Relaxed structures from a DFT study of Ti on Rh's site at the 1/2⟨110⟩ edge dislocation in Rh (Fm-3m)

They can include metastable forms and reference structures, such as a clean host or a free molecule. Learned potentials proposed many of the starting structures, and made any amorphous part.

The defect in the perfect supercell (Rh287Ti), relaxed in PBEsol with the first 48 atoms held:
288
Lattice="21.3903 0 0 10.6951 19.6482 0 0 0 9.2623" pbc="T T T"
Rh 5.348 6.549 0
Rh 8.021 6.549 0
Rh 10.695 6.549 0
Rh 13.369 6.549 0
Rh 9.358 2.183 0.772
Rh 17.38 8.733 0.772
Rh 20.053 8.733 0.772
Rh 22.727 8.733 0.772
Rh 20.053 15.282 0.772
Rh 8.021 4.366 1.544
Rh 10.695 4.366 1.544
Rh 18.717 10.916 1.544
Rh 21.39 10.916 1.544
Rh 9.358 0 2.316
Rh 6.685 6.549 2.316
Rh 9.358 6.549 2.316
Rh 12.032 6.549 2.316
Rh 20.053 13.099 2.316
Rh 16.043 8.733 3.087
Rh 18.717 8.733 3.087
Rh 21.39 8.733 3.087
Rh 24.064 8.733 3.087
Rh 9.358 4.366 3.859
Rh 20.053 10.916 3.859
Rh 5.348 6.549 4.631
Rh 8.021 6.549 4.631
Rh 10.695 6.549 4.631
Rh 13.369 6.549 4.631
Rh 9.358 2.183 5.403
Rh 17.38 8.733 5.403
Rh 20.053 8.733 5.403
Rh 22.727 8.733 5.403
Rh 20.053 15.282 5.403
Rh 8.021 4.366 6.175
Rh 10.695 4.366 6.175
Rh 18.717 10.916 6.175
Rh 21.39 10.916 6.175
Rh 9.358 0 6.947
Rh 6.685 6.549 6.947
Rh 9.358 6.549 6.947
Rh 12.032 6.549 6.947
Rh 20.053 13.099 6.947
Rh 16.043 8.733 7.719
Rh 18.717 8.733 7.719
Rh 21.39 8.733 7.719
Rh 24.064 8.733 7.719
Rh 9.358 4.366 8.49
Rh 20.053 10.916 8.49
Rh 2.671 0 0
Rh 5.348 0.002 0.001
Rh 8.022 0 0
Rh 10.694 0 0
Rh 13.367 0.002 0.001
Rh 16.044 0 0
Rh 16.043 6.551 0
Rh 18.717 6.55 0
Rh 21.39 6.551 0.001
Rh 24.064 6.551 0
Rh 8.022 13.1 0
Rh 10.693 13.1 0.001
Rh 16.043 13.099 -0.001
Rh 18.717 13.099 0
Rh 21.39 13.099 0
Rh 24.064 13.099 -0.001
Rh 1.347 2.201 0.776
Rh 4.013 2.184 0.773
Rh 6.685 2.183 0.773
Rh 12.031 2.184 0.773
Rh 14.703 2.184 0.773
Rh 17.369 2.201 0.776
Rh 20.053 2.183 0.769
Rh 6.684 8.731 0.772
Rh 9.358 8.732 0.771
Rh 12.033 8.731 0.773
Rh 14.706 8.731 0.772
Rh 25.401 8.732 0.772
Rh 9.357 15.29 0.767
Rh 12.025 15.286 0.769
Rh 14.704 15.284 0.77
Rh 17.38 15.282 0.772
Rh 22.726 15.281 0.771
Rh 25.403 15.284 0.769
Rh 28.081 15.286 0.769
Rh 2.674 4.366 1.543
Rh 5.348 4.367 1.544
Rh 13.367 4.367 1.544
Rh 16.042 4.366 1.544
Rh 18.717 4.369 1.543
Rh 21.389 4.37 1.543
Rh 8.021 10.913 1.544
Rh 10.696 10.913 1.544
Rh 13.369 10.916 1.543
Rh 16.043 10.915 1.543
Rh 24.064 10.915 1.544
Rh 26.738 10.916 1.543
Rh 10.688 17.465 1.534
Rh 13.366 17.466 1.543
Rh 16.045 17.465 1.547
Rh 18.717 17.465 1.544
Rh 21.389 17.465 1.544
Rh 24.061 17.465 1.547
Rh 26.74 17.467 1.543
Rh 29.416 17.465 1.534
Rh 1.336 0.001 2.312
Rh 4.009 -0.001 2.314
Rh 6.685 0.001 2.316
Rh 12.031 0 2.316
Rh 14.707 -0.001 2.314
Rh 17.38 0.002 2.312
Rh 4.01 6.548 2.316
Rh 14.707 6.547 2.316
Rh 20.054 6.548 2.318
Rh 17.38 6.551 2.316
Rh 22.727 6.551 2.316
Rh 9.358 13.083 2.329
Rh 12.03 13.101 2.315
Rh 14.706 13.099 2.314
Rh 17.38 13.099 2.315
Rh 22.727 13.099 2.315
Rh 25.401 13.099 2.314
Rh 28.077 13.101 2.315
Rh 30.748 19.643 2.312
Rh 2.675 2.183 3.09
Rh 5.348 2.183 3.088
Rh 8.021 2.183 3.088
Rh 10.695 2.183 3.088
Rh 13.368 2.183 3.088
Rh 16.041 2.183 3.09
Rh 18.715 2.182 3.081
Rh 21.391 2.182 3.082
Rh 5.348 8.733 3.087
Rh 8.021 8.731 3.087
Rh 10.695 8.731 3.087
Rh 13.368 8.733 3.088
Rh 10.694 15.285 3.09
Rh 13.368 15.282 3.085
Rh 16.043 15.282 3.087
Rh 18.716 15.281 3.087
Rh 21.39 15.281 3.087
Rh 24.063 15.281 3.087
Rh 26.738 15.283 3.085
Rh 29.413 15.285 3.09
Rh 4.011 4.366 3.86
Rh 6.684 4.366 3.86
Rh 12.032 4.366 3.86
Rh 14.705 4.366 3.86
Rh 17.379 4.367 3.859
Rh 20.053 4.365 3.859
Rh 22.728 4.366 3.86
Rh 6.684 10.916 3.859
Rh 9.358 10.917 3.86
Rh 12.032 10.915 3.859
Rh 14.707 10.916 3.858
Rh 17.38 10.916 3.859
Rh 22.727 10.916 3.859
Rh 25.4 10.916 3.859
Rh 12.052 17.465 3.86
Rh 14.712 17.465 3.86
Rh 17.382 17.465 3.859
Rh 20.053 17.465 3.859
Rh 22.724 17.465 3.86
Rh 25.395 17.465 3.859
Rh 28.054 17.465 3.859
Rh 30.748 17.465 3.859
Rh 2.673 -0.001 4.634
Rh 5.348 0.001 4.632
Rh 8.021 0.001 4.632
Rh 10.695 0.001 4.632
Rh 13.368 0 4.631
Rh 16.043 0 4.634
Rh 16.043 6.549 4.631
Rh 24.064 6.549 4.631
Rh 18.717 6.551 4.631
Rh 21.39 6.551 4.632
Rh 8.02 13.1 4.637
Rh 10.696 13.1 4.637
Rh 13.371 13.099 4.629
Rh 16.043 13.099 4.631
Rh 18.716 13.099 4.631
Rh 21.39 13.099 4.631
Rh 24.063 13.099 4.631
Rh 26.736 13.099 4.629
Rh 10.694 19.645 4.629
Rh 29.413 19.645 4.629
Rh 1.334 2.181 5.404
Rh 4.01 2.183 5.404
Rh 6.684 2.183 5.404
Rh 12.032 2.183 5.404
Rh 14.705 2.183 5.405
Rh 17.382 2.181 5.404
Rh 20.053 2.199 5.39
Rh 6.684 8.731 5.403
Rh 9.358 8.734 5.401
Rh 12.032 8.731 5.403
Rh 14.705 8.735 5.403
Rh 25.402 8.735 5.403
Rh 9.358 15.287 5.407
Rh 12.032 15.28 5.407
Rh 14.704 15.283 5.405
Rh 17.381 15.282 5.403
Rh 22.726 15.281 5.403
Rh 25.403 15.283 5.405
Rh 28.075 15.281 5.407
Rh 2.674 4.366 6.175
Rh 5.348 4.367 6.175
Rh 13.368 4.367 6.176
Rh 16.043 4.366 6.175
Rh 18.716 4.369 6.175
Rh 21.391 4.369 6.175
Rh 8.022 10.913 6.176
Rh 10.694 10.912 6.176
Rh 13.369 10.916 6.175
Rh 16.044 10.915 6.175
Rh 24.063 10.915 6.175
Rh 26.738 10.916 6.175
Rh 10.69 17.465 6.185
Rh 13.367 17.463 6.176
Rh 16.046 17.465 6.172
Rh 18.718 17.465 6.175
Rh 21.389 17.465 6.175
Rh 24.061 17.465 6.172
Rh 26.74 17.464 6.176
Rh 29.418 17.465 6.185
Rh 4.009 -0.002 6.95
Rh 6.685 0.001 6.947
Rh 12.031 0 6.947
Rh 14.707 -0.002 6.949
Rh 4.011 6.55 6.946
Rh 14.706 6.551 6.946
Rh 17.379 6.551 6.946
Rh 20.053 6.55 6.948
Rh 22.727 6.551 6.947
Rh 9.358 13.099 6.949
Rh 12.043 13.08 6.942
Rh 14.709 13.098 6.946
Rh 17.381 13.098 6.946
Rh 22.726 13.098 6.946
Rh 25.398 13.098 6.946
Rh 28.064 13.081 6.942
Rh 12.026 19.645 6.95
Rh 28.081 19.644 6.95
Rh 30.749 19.64 6.951
Rh 2.671 2.182 7.72
Rh 5.348 2.183 7.719
Rh 8.022 2.183 7.719
Rh 10.694 2.183 7.719
Rh 13.369 2.183 7.719
Rh 16.045 2.182 7.72
Rh 18.719 2.182 7.718
Rh 21.389 2.182 7.719
Rh 5.347 8.731 7.718
Rh 8.022 8.732 7.718
Rh 10.694 8.732 7.718
Rh 13.369 8.731 7.719
Rh 10.691 15.288 7.721
Rh 13.367 15.282 7.719
Rh 16.044 15.28 7.717
Rh 18.717 15.282 7.719
Rh 21.389 15.282 7.719
Rh 24.063 15.28 7.718
Rh 26.74 15.282 7.718
Rh 29.416 15.288 7.721
Rh 4.011 4.367 8.49
Rh 6.685 4.366 8.491
Rh 12.032 4.366 8.491
Rh 14.706 4.367 8.49
Rh 17.38 4.37 8.488
Rh 20.054 4.363 8.489
Rh 22.727 4.37 8.489
Rh 6.684 10.912 8.492
Rh 9.358 10.919 8.492
Rh 12.031 10.912 8.493
Rh 14.706 10.915 8.491
Rh 17.38 10.916 8.49
Rh 22.727 10.916 8.491
Rh 25.4 10.916 8.491
Rh 12.022 17.465 8.49
Rh 14.723 17.465 8.49
Rh 17.376 17.465 8.491
Rh 20.053 17.465 8.491
Rh 22.73 17.465 8.49
Rh 25.383 17.465 8.491
Rh 28.085 17.466 8.491
Ti 30.748 17.465 8.49
Rh 13.366 13.1 9.261
Rh 26.74 13.1 9.261
Rh 10.69 19.642 9.259
Rh 29.416 19.642 9.26
